Relaxed point defects in Sc2AlGaS6 (R3m)

Each is one defect in a periodic cell, named by the atoms that it adds and removes. Nearby atoms may have rearranged, and its site needn't be the most stable one. Unless it was free, the lattice is the bulk crystal's, which may come from another functional.

Hf in place of one Sc atom (Al7Ga7HfS42Sc13, atomic moments summing to 0.6 μB), loosely relaxed in r2SCAN+rVV10:
70
Lattice="-7.3951 -6.4043 0 1.8488 -9.6065 0 -3.6975 -2.1348 17.9022" pbc="T T T"
S -3.691 -12.827 0.076
S -5.591 -9.614 0.078
S -1.859 -9.625 0.081
S -7.394 -6.463 0.09
S -3.693 -6.418 0.08
S 0.004 -6.428 0.081
S -1.803 -3.203 0.078
Hf 0.003 -2.131 1.339
Sc -5.537 -11.773 1.371
Sc -1.853 -11.73 1.377
Sc -3.696 -8.534 1.377
Sc -0.025 -8.534 1.376
Sc -1.848 -5.357 1.368
Sc -5.521 -5.324 1.376
S -5.543 -13.893 2.939
S -3.698 -10.68 2.937
S 0.03 -10.702 2.936
S -5.568 -7.495 2.936
S -1.845 -7.478 2.947
S -3.681 -4.28 2.941
S 0.01 -4.25 2.932
Al -5.549 -13.873 5.133
Al -7.398 -10.665 5.139
Al -3.704 -10.667 5.132
Al 0.002 -10.671 5.145
Al -5.557 -7.467 5.144
Al -1.852 -7.466 5.145
Al -3.699 -4.265 5.135
S -5.55 -11.737 6.007
S -1.849 -11.733 6.007
S -7.396 -8.536 6.022
S -3.703 -8.531 6.011
S 0 -8.536 6.014
S -5.546 -5.332 6.012
S -1.845 -5.329 6.013
S -7.395 -17.067 8.964
S -5.548 -13.867 8.965
S -7.392 -10.663 8.966
S -3.698 -10.663 8.964
S -5.546 -7.462 8.965
S -1.847 -7.461 8.964
S -3.697 -4.26 8.965
Sc -7.393 -12.799 10.248
Sc -3.697 -12.798 10.244
Sc -5.543 -9.596 10.249
Sc -1.848 -9.595 10.245
Sc -7.393 -6.395 10.248
Sc -3.696 -6.396 10.246
Sc -1.845 -3.191 10.245
S -7.391 -14.934 11.802
S -5.541 -11.731 11.802
S -1.843 -11.73 11.794
S -7.389 -8.527 11.804
S -3.692 -8.528 11.803
S -5.54 -5.326 11.798
S -1.844 -5.326 11.798
Ga -7.403 -14.951 14.022
Ga -9.249 -11.747 14.017
Ga -5.557 -11.746 14.022
Ga -1.849 -11.748 14.011
Ga -7.397 -8.542 14.023
Ga -3.707 -8.545 14.023
Ga -5.545 -5.339 14.017
S -7.399 -12.806 14.965
S -3.694 -12.798 14.957
S -9.242 -9.604 14.96
S -5.548 -9.605 14.967
S -1.855 -9.609 14.959
S -7.391 -6.396 14.957
S -3.696 -6.401 14.963
